Relaxed structures: amorphous Ge20Sb5Se50Te25

A learned potential made each cell by melting and quenching, and DFT then relaxed it at 0 K.

A cell of the glass, with its volume free (Ge20Sb4Se50Te25), relaxed in r2SCAN+rVV10:
99
Lattice="14.7915 0 0 0 14.7915 0 0 0 14.7915" pbc="T T T"
Se 7.096 6.421 0.11
Se 2.825 1.045 0.225
Se 13.154 8.558 0.235
Te 13.767 4.487 0.496
Ge 9.199 7.438 0.573
Se 11.549 0.988 0.734
Te 8.023 2.34 0.757
Te 1.578 11.672 0.818
Ge 6.74 10.094 1.203
Te 11.214 4.137 1.395
Se 9.077 9.675 1.382
Te 6.577 12.636 1.706
Ge 1.283 1.391 1.968
Se 12.27 11.873 1.964
Se 4.023 5.335 2.151
Ge 6.044 6.551 2.223
Se 14.744 14.184 2.184
Se 0.383 3.546 2.414
Te 10.604 6.576 2.528
Se 5.53 8.817 2.8
Te 14.085 10.367 3.124
Se 3.013 12.056 3.845
Se 7.248 5.367 3.895
Ge 5.309 12.822 3.927
Se 2.448 1.196 4.05
Ge 1.403 13.843 4.083
Se 5.613 0.424 4.216
Se 9.423 0.661 4.192
Te 1.304 7.984 4.207
Sb 4.979 4.193 4.323
Se 12.883 1.725 4.634
Se 12.484 9.225 4.83
Te 14.124 6.214 4.94
Te 8.215 10.7 5.404
Ge 7.523 0.669 5.576
Se 10.625 4.554 5.581
Sb 1.273 4.234 5.702
Se 5.79 11.304 5.713
Ge 11.167 0.591 5.826
Se 0.063 13.317 5.935
Se 3.912 5.928 5.968
Se 10.056 6.735 6.23
Te 11.701 12.9 6.377
Se 13.941 2.723 6.515
Se 7.062 2.782 6.616
Te 1.547 9.188 6.665
Te 13.684 9.978 7.028
Ge 9.205 12.429 7.086
Ge 9.315 3.392 7.204
Te 3.644 14.263 7.327
Se 6.126 7.848 7.546
Se 7.573 14.106 7.512
Te 1.066 0.499 7.6
Se 10.659 1.588 7.925
Te 2.963 2.495 7.935
Ge 5.283 5.569 8.083
Se 1.121 4.444 8.266
Ge 10.466 6.353 8.531
Se 12.74 5.673 8.709
Se 8.91 4.652 9.162
Ge 7.431 8.412 9.415
Se 3.233 6.575 9.539
Se 9.841 8.433 9.503
Te 0.595 10.579 9.7
Te 9.274 11.728 9.692
Se 6.91 10.751 9.918
Se 12.134 14.02 10.096
Se 1.115 13.08 10.17
Te 3.618 13.343 10.237
Se 6.4 0.418 10.62
Se 13.986 2.434 10.578
Sb 9.011 14.597 10.683
Te 12.849 11.175 10.831
Se 4.022 9.815 10.964
Se 12.935 8.521 11.061
Sb 12.9 4.741 11.152
Se 6.845 6.985 11.232
Ge 4.56 7.555 11.296
Ge 2.406 5.25 11.482
Te 3.38 2.838 11.588
Ge 12.425 0.936 11.652
Se 0.218 5.99 12.029
Se 10.413 2.281 12.072
Te 5.564 0.576 13.011
Te 1.28 1.676 13.02
Se 3.672 12.88 12.991
Ge 11.773 8.591 13.095
Se 3.607 6.509 13.174
Se 10.052 6.996 13.158
Ge 4.219 10.621 13.228
Se 10.941 10.852 13.206
Se 9.061 13.765 13.164
Se 0.004 11.755 13.548
Te 6.265 3.202 13.599
Se 6.466 9.96 13.647
Te 13.202 14.606 13.945
Ge 9.695 1.087 14.043
Ge 12.861 10.898 14.703
Se 2.764 9.542 14.789

A cell of the glass, with its volume free (Ge20Sb6Se50Te25), relaxed in r2SCAN+rVV10:
101
Lattice="14.8761 0 0 0 14.8761 0 0 0 14.8761" pbc="T T T"
Te 0.001 5.37 0.196
Sb 11.114 8.844 0.258
Ge 4.278 13.776 0.678
Te 10.313 1.891 0.881
Se 10.912 6.438 1.205
Sb 8.355 6.494 1.173
Ge 2.2 1.787 1.262
Te 5.314 8.719 1.5
Te 2.12 9.591 1.677
Se 5.624 12.084 1.693
Se 0.076 0.908 1.787
Se 13.755 12.249 1.751
Se 7.886 0.209 2.178
Se 13.345 8.382 2.151
Te 4.62 6.151 2.338
Sb 1.138 13.441 2.253
Se 3.934 0.552 2.396
Se 2.727 3.653 2.65
Te 8.269 4.071 2.653
Ge 14.688 10.274 2.673
Se 10.367 11.76 2.734
Te 0.736 5.378 2.807
Te 8.496 10.041 3.028
Ge 9.387 13.752 3.542
Se 11.155 0.408 3.972
Se 13.787 3.958 4.016
Te 3.853 9.437 4.093
Te 4.656 12.102 4.072
Te 6.556 5.668 4.269
Se 0.336 10.337 5.002
Se 11.622 9.089 5.149
Se 7.728 2.245 5.438
Sb 5.182 2.708 5.476
Se 8.15 13.094 5.456
Te 8.953 9.007 5.595
Se 0.189 13.822 5.749
Se 10.857 5.444 5.759
Se 2.065 3.851 5.889
Se 14.695 7.033 5.931
Ge 14.708 4.669 6.125
Ge 11.65 14.583 6.195
Ge 12.322 7.211 6.367
Te 5.844 8.817 6.437
Ge 13.965 11.807 6.384
Se 11.633 12.204 6.386
Te 4.441 0.107 6.462
Ge 8.047 0.252 6.682
Se 13.771 0.668 6.734
Te 5.453 11.36 7.42
Se 10.128 0.638 7.782
Se 5.241 3.888 7.851
Se 13.481 3.873 7.979
Te 9.959 4.366 8.004
Ge 2.897 3.976 8.116
Se 6.257 14.853 8.241
Se 14.599 10.592 8.343
Se 12.448 7.638 8.712
Te 8.473 8.209 8.881
Se 2.037 13.566 8.893
Se 1.916 5.861 9.194
Ge 10.453 6.563 9.281
Se 1.848 2.266 9.434
Ge 0.354 4.098 9.639
Sb 8.585 11.444 9.723
Ge 0.06 12.474 9.736
Se 12.907 13.773 9.817
Ge 4.777 11.138 9.962
Te 6.925 6.429 10.345
Se 3.181 9.389 10.412
Se 11.423 1.829 10.701
Te 3.726 13.409 10.762
Se 9.044 13.847 10.794
Se 7.315 1.602 10.995
Te 9.381 3.357 11.037
Se 10.496 10.613 11.295
Te 5.436 3.286 11.382
Se 6.649 10.74 11.36
Se 10.746 6.103 11.617
Te 14.039 4.734 11.841
Se 0.163 11.934 12.045
Ge 13.471 13.743 12.106
Ge 8.541 6.67 12.402
Ge 12.855 2.468 12.51
Ge 10.007 12.577 12.508
Se 14.626 0.88 12.674
Te 3.274 9.602 12.93
Se 12.816 8.492 13.269
Te 5.303 7.734 13.489
Se 8.829 1.33 13.714
Te 3.471 5.631 13.725
Se 8.653 8.63 13.709
Se 11.785 13.528 13.738
Se 5.61 14.666 13.814
Se 2.659 2.189 13.863
Se 7.866 4.979 13.947
Sb 5.058 3.323 14.192
Se 8.489 12.122 14.324
Se 11.757 3.493 14.359
Se 2.184 13.165 14.71
Ge 7.803 14.345 14.763
Ge 14.687 8.2 14.865

A cell of the glass, with its volume free (Ge20Sb4Se50Te25), relaxed in r2SCAN+rVV10:
99
Lattice="14.7575 0 0 0 14.7575 0 0 0 14.7575" pbc="T T T"
Te 9.849 6.03 0.122
Se 6.741 0.06 0.17
Se 13.374 3.263 0.437
Se 3.458 2.178 0.802
Se 10.395 11.927 0.847
Te 12.02 10.005 0.876
Se 13.637 14.23 0.895
Se 10.288 0.812 0.985
Se 5.806 5.602 1.037
Te 6.013 10.577 1.523
Ge 5.113 0.713 1.742
Ge 12.475 1.409 1.702
Se 1.961 8.6 1.755
Te 1.107 10.962 1.904
Ge 4.648 3.795 2.112
Te 0.931 4.29 2.163
Te 9.546 3.924 2.277
Se 12.41 6.815 2.694
Se 13.557 10.531 2.872
Se 4.432 13.514 2.942
Se 6.257 2.3 3.07
Te 7.948 11.056 3.425
Se 3.121 5.002 3.478
Ge 10.428 5.838 3.71
Se 5.221 7.808 3.66
Se 0.763 14.499 3.722
Se 9.157 7.878 3.808
Se 12.453 1.843 3.997
Te 14.307 5.846 4.063
Te 7.462 13.629 4.382
Ge 2.947 14.436 4.58
Se 11.758 12.807 4.712
Sb 0.183 2.042 4.817
Ge 7.145 7.176 4.883
Te 4.709 9.98 4.997
Se 7.139 4.823 5.123
Te 2.01 9.548 5.346
Se 3.5 1.792 5.523
Te 9.915 14.252 5.67
Se 11.046 5.09 5.858
Se 13.145 9.214 5.944
Ge 11.925 11.226 6.519
Se 3.217 13.041 6.517
Te 1.931 7.127 6.598
Ge 8.843 4.848 6.764
Se 9.764 10.462 7.016
Se 14.092 1 7.098
Se 6.655 8.005 7.061
Ge 4.042 0.349 7.35
Se 8.93 2.661 7.634
Se 6.357 0.214 7.794
Se 1.634 4.128 7.838
Se 6.667 11.662 7.768
Se 5.207 4.005 8.06
Se 12.861 8.302 8.094
Se 13.07 12.192 8.379
Ge 14.466 2.846 8.483
Se 12.805 4.579 8.486
Te 8.384 6.746 8.49
Ge 6.804 2.364 8.749
Ge 8.864 11.857 8.721
Se 1.41 10.259 9.025
Ge 1.922 7.929 9.085
Se 9.623 14.084 9.162
Ge 3.307 3.201 9.25
Ge 13.791 10.122 9.323
Se 2.905 0.88 9.35
Te 5.639 10.038 9.411
Se 4.018 7.313 10.101
Te 3.84 11.908 10.407
Se 0.513 6.716 10.587
Se 14.165 2.057 10.708
Se 10.22 3.092 10.739
Ge 12.487 3.756 10.661
Se 9.099 10.96 10.903
Te 0.783 13.292 10.994
Te 5.643 13.904 11.133
Te 6.972 2.152 11.29
Se 3.094 3.709 11.549
Ge 2.593 6.021 11.513
Te 12.91 9.823 11.723
Sb 9.237 13.442 11.677
Te 6.826 5.319 11.848
Se 12.823 5.449 12.326
Te 9.866 7.2 12.261
Se 11.803 13.773 12.296
Te 7.27 7.995 12.805
Te 1.909 0.233 12.862
Se 2.074 9.978 12.909
Se 10.278 2.462 13.032
Sb 14.737 11.514 13.061
Ge 5.432 13.301 13.617
Se 2.902 6.407 13.819
Se 6.541 11.191 13.866
Ge 11.586 4.253 13.967
Sb 0.926 8.048 14.15
Te 7.348 4.191 14.288
Se 3.127 13.408 14.407
Ge 11.539 13.791 14.628

A cell of the glass, with its volume free (Ge20Sb6Se50Te25), relaxed in r2SCAN+rVV10:
101
Lattice="14.7676 0 0 0 14.7676 0 0 0 14.7676" pbc="T T T"
Se 8.866 6.287 0.249
Sb 2.588 4.018 0.331
Te 6.538 11.769 0.282
Se 2.851 1.188 0.361
Te 13.252 4.985 0.393
Te 9.653 13.875 0.376
Ge 12.056 8.71 0.497
Te 2.041 7.21 0.597
Se 13.479 10.6 0.75
Se 10.156 9.909 1.215
Sb 6.044 4.187 1.569
Ge 8.741 8.118 1.764
Se 12.623 6.961 2.01
Se 6.559 9.03 2.086
Se 5.801 1.665 2.298
Te 5.105 13.029 2.347
Te 0.077 4.101 2.514
Se 9.327 2.134 2.594
Se 3.696 4.765 2.583
Te 14.236 1.364 2.651
Te 1.99 0.252 2.829
Te 1.342 10.336 2.991
Te 10.683 4.194 3.231
Se 9.113 12.559 3.416
Te 3.99 10.816 3.589
Ge 7.37 2.141 4.014
Se 9.114 7.428 4.021
Se 12.851 13.376 4.144
Ge 7.093 8.648 4.396
Sb 10.387 14.416 4.762
Se 7 4.265 4.973
Se 11.447 9.83 5.115
Se 1.963 2.97 5.249
Se 5.271 7.35 5.249
Ge 9.515 11.272 5.349
Se 0.465 10.435 5.415
Te 13.658 6.5 5.53
Se 1.389 6.724 5.51
Ge 13.119 11.524 5.513
Se 2.122 13.913 5.508
Te 4.859 14.491 5.561
Se 7.568 0.583 5.756
Te 11.554 2.827 5.939
Sb 9.489 4.728 5.864
Se 7.384 10.397 5.94
Ge 1.573 1.118 6.7
Ge 1.845 4.767 6.822
Te 4.358 9.01 6.917
Te 9.837 13.03 7.205
Se 14.03 0.725 7.251
Se 4.086 5.095 7.584
Sb 13.015 8.165 7.738
Se 7.792 7.087 7.845
Se 13.069 11.694 7.933
Sb 6.372 2.541 8.236
Ge 4.436 14.419 8.152
Se 0.165 3.987 8.266
Se 11.401 6.163 8.294
Te 10.917 1.935 8.63
Se 1.395 12.111 8.557
Se 2.82 1.345 8.696
Se 8.888 3.5 8.7
Ge 14.292 13.612 8.673
Ge 6.065 8.446 8.814
Se 3.618 12.472 9.309
Se 6.386 0.186 9.395
Ge 9.601 7.256 9.412
Te 0.577 7.972 9.393
Te 6.609 10.886 9.553
Se 10.439 9.429 9.801
Ge 4.234 5.28 9.948
Ge 0.467 5.503 10.068
Se 5.92 3.741 10.542
Se 4.985 7.455 10.675
Se 13.033 14.144 10.666
Te 13.062 2.62 11.024
Ge 8.674 10.475 11.016
Se 2.372 4.727 11.314
Se 13.236 5.15 11.32
Se 9.102 5.939 11.34
Se 9.787 12.528 11.297
Te 8.818 1.371 11.521
Se 14.424 10.851 11.711
Se 1.902 14.224 11.893
Ge 14.585 13.138 12.195
Te 3.676 9.911 12.698
Ge 8.485 13.893 12.814
Se 7.898 9.277 12.921
Se 11.814 7.976 13.024
Se 6.205 13.224 12.966
Ge 9.487 7.512 13.06
Se 0.013 2.777 13.176
Se 0.474 7.76 13.432
Ge 0.997 0.708 13.708
Te 9.335 2.868 13.742
Te 4.392 7.501 13.946
Ge 0.346 10.099 13.853
Se 5.036 3.993 13.984
Te 11.38 1.136 14.396
Se 14.172 13.826 14.451
Se 2.403 11.077 14.562

A cell of the glass, with its volume free (Ge20Sb4Se50Te25), relaxed in r2SCAN+rVV10:
99
Lattice="14.776 0 0 0 14.776 0 0 0 14.776" pbc="T T T"
Se 1.482 12.158 0.289
Ge 3.985 7.354 0.473
Se 14.731 8.429 0.781
Te 0.988 3.341 0.864
Se 9.338 3.292 0.93
Se 12.226 11.382 0.884
Ge 14.496 10.807 1.195
Se 5.694 2.06 1.438
Te 6.913 11.33 1.376
Se 11.85 0.552 1.457
Ge 9.526 0.995 1.467
Se 8.15 6.812 1.52
Te 9.781 8.768 1.741
Se 3.659 9.337 1.725
Se 4.853 5.612 1.874
Se 0.555 1.012 2.01
Te 4.916 12.776 2.491
Ge 1.507 8.734 2.59
Te 11.919 13.112 2.772
Ge 6.096 0.297 3.004
Sb 9.296 5.501 3.465
Te 8.605 10.479 3.514
Se 0.446 10.69 3.471
Te 8.595 14.665 3.627
Se 12.6 3.232 3.779
Ge 4.05 6.491 3.9
Se 1.667 6.746 3.853
Ge 14.582 1.898 4.04
Se 7.738 3.52 4.112
Se 12.656 6.78 4.623
Se 5.086 1.331 4.902
Se 1.572 3.218 4.935
Te 5.412 8.667 4.883
Se 3.33 10.143 4.88
Se 8.033 6.832 5.431
Se 14.201 0.003 5.454
Te 11.637 0.251 5.617
Ge 12.942 4.656 5.647
Se 4.396 4.901 5.592
Se 2.433 13.471 5.558
Ge 6.783 4.848 5.797
Se 6.271 12.453 5.936
Ge 4.64 14.168 6.18
Te 11.359 12.342 6.417
Te 12.427 8.214 6.731
Te 13.989 11.554 6.655
Te 0.296 4.022 6.979
Se 11.201 4.311 7.219
Se 8.397 10.274 7.236
Te 2.288 10.471 7.261
Te 5.608 8.147 7.646
Te 1.177 7.956 7.652
Sb 1.695 14.746 7.721
Se 7.078 3.558 7.795
Se 8.578 14.196 8.348
Ge 11.467 6.387 8.351
Sb 6.953 12.173 8.454
Se 4.304 14.724 8.453
Ge 3.415 7.14 8.629
Se 3.314 4.784 8.961
Se 9.238 6.729 9.015
Te 0.465 12.44 9.049
Ge 9.2 9.103 9.118
Ge 5.565 4.273 9.497
Se 11.356 9.939 9.622
Se 12.115 13.721 9.707
Se 13.008 6.306 10.182
Te 14.023 1.124 10.275
Te 8.049 0.766 10.469
Se 6.67 5.971 10.735
Se 11.917 2.507 10.765
Se 3.518 8.255 10.752
Te 5.084 2.167 11.013
Se 8.035 9.509 11.165
Te 3.454 11.61 11.183
Se 0.746 3.082 11.303
Se 2.095 13.721 11.575
Ge 10.322 9.949 11.787
Ge 12.387 12.814 11.814
Ge 4.818 6.719 12.005
Se 14.004 10.988 12.045
Te 10.356 0.917 12.114
Ge 11.737 6.327 12.216
Se 9.856 4.883 12.285
Se 10.242 12.119 12.665
Se 6.785 2.923 12.815
Te 5.8 12.296 12.803
Se 3.607 4.877 12.871
Ge 0.419 12.768 13.065
Se 11.395 8.453 13.256
Te 1.877 2.085 13.352
Se 13.408 14.251 13.443
Se 4.654 14.438 13.588
Sb 11.382 3.344 13.745
Se 5.721 8.032 13.768
Se 13.101 5.448 13.901
Te 1.889 6.478 13.943
Ge 6.481 1.033 14.25
Se 8.436 14.498 14.467

A cell of the glass, with its volume free (Ge20Sb6Se50Te25), relaxed in r2SCAN+rVV10:
101
Lattice="14.8741 0 0 0 14.8741 0 0 0 14.8741" pbc="T T T"
Se 12.965 4.883 0.027
Sb 2.749 2.094 0.118
Se 7.331 8.06 0.425
Te 0.616 0.246 0.685
Ge 11.835 6.7 1.077
Se 6.683 4.317 1.425
Se 12.887 11.318 1.409
Se 9.355 13.062 1.544
Te 3.688 9.348 1.567
Te 6.065 10.765 1.62
Te 1.781 12.832 1.638
Ge 10.847 0.091 1.655
Te 1.184 4.661 1.949
Se 9.92 5.701 2.022
Ge 6.273 6.579 2.034
Se 9.576 2.045 2.083
Te 5.339 13.294 2.489
Se 3.729 1.284 2.594
Se 13.379 7.627 2.608
Sb 13.779 2.359 2.775
Se 4.097 7.15 2.842
Se 9.875 9.578 3.017
Ge 12.241 9.711 3.015
Se 12.465 14.808 3.4
Sb 6.158 2.662 3.46
Ge 2.62 3.126 3.561
Ge 9.544 7.34 3.697
Se 7.226 7.268 4.136
Se 12.222 3.75 4.344
Te 7.362 13.897 4.292
Se 1.417 8.432 4.353
Sb 10.366 1.958 4.562
Se 4.417 4.261 4.639
Se 0.631 2.635 4.783
Se 13.068 10.583 5.084
Te 8.229 3.823 5.431
Se 10.961 6.632 5.485
Se 3.946 11.444 5.546
Te 11.317 12.327 5.614
Se 1.307 14.158 5.619
Te 5.491 0.393 5.867
Ge 2.565 9.59 6.087
Te 14.791 7.343 6.158
Se 12.81 1.139 6.787
Se 8.456 9.337 6.813
Ge 2.374 12.511 6.992
Te 7.494 1.764 7.19
Se 3.858 7.965 7.266
Ge 0.003 0.143 7.414
Se 2.154 4.428 7.403
Ge 10.073 7.732 7.407
Ge 9.792 11.218 7.427
Se 0.946 10.657 7.459
Ge 1.906 6.742 7.802
Se 8.096 12.879 7.899
Te 4.557 3.769 7.971
Te 12.919 5.09 8.148
Te 12.128 8.758 8.641
Se 8.849 6.185 8.731
Se 1.217 1.594 8.83
Se 3.478 13.382 8.905
Se 14.425 13.28 9.007
Te 11.744 0.619 9.072
Te 9.817 2.564 9.296
Se 5.678 10.134 9.371
Se 10.811 10.78 9.523
Ge 10.743 5.049 9.645
Ge 1.527 14.37 9.908
Te 1.026 7.274 10.241
Se 8.466 12.991 10.219
Te 14.584 4.865 10.336
Se 4.499 3.075 10.439
Se 1.952 10.657 10.882
Ge 7.096 11.159 10.988
Sb 4.53 5.57 11.162
Ge 4.263 10.377 11.28
Se 11.051 6.221 11.712
Se 12.622 2.611 11.875
Se 7.007 5.793 12.105
Se 8.349 9.457 12.12
Se 1.491 14.565 12.216
Se 5.435 12.104 12.413
Se 11.929 11.226 12.569
Te 14.061 12.836 12.591
Sb 10.522 1.131 12.672
Se 4.317 8.464 12.701
Se 1.096 3.059 12.931
Ge 11.534 4.328 13.045
Ge 6.65 7.976 12.983
Ge 0.937 10.968 13.048
Te 4.322 0.4 13.379
Se 9.462 3.297 13.626
Se 14.809 8.959 13.833
Te 1.377 5.331 13.92
Te 4.157 5.131 13.958
Te 8.334 13.89 14.22
Se 11.002 8.287 14.416
Ge 12.681 9.948 14.351
Se 2.742 11.821 14.395
Te 6.773 1.281 14.451
Se 12.122 0.397 14.586
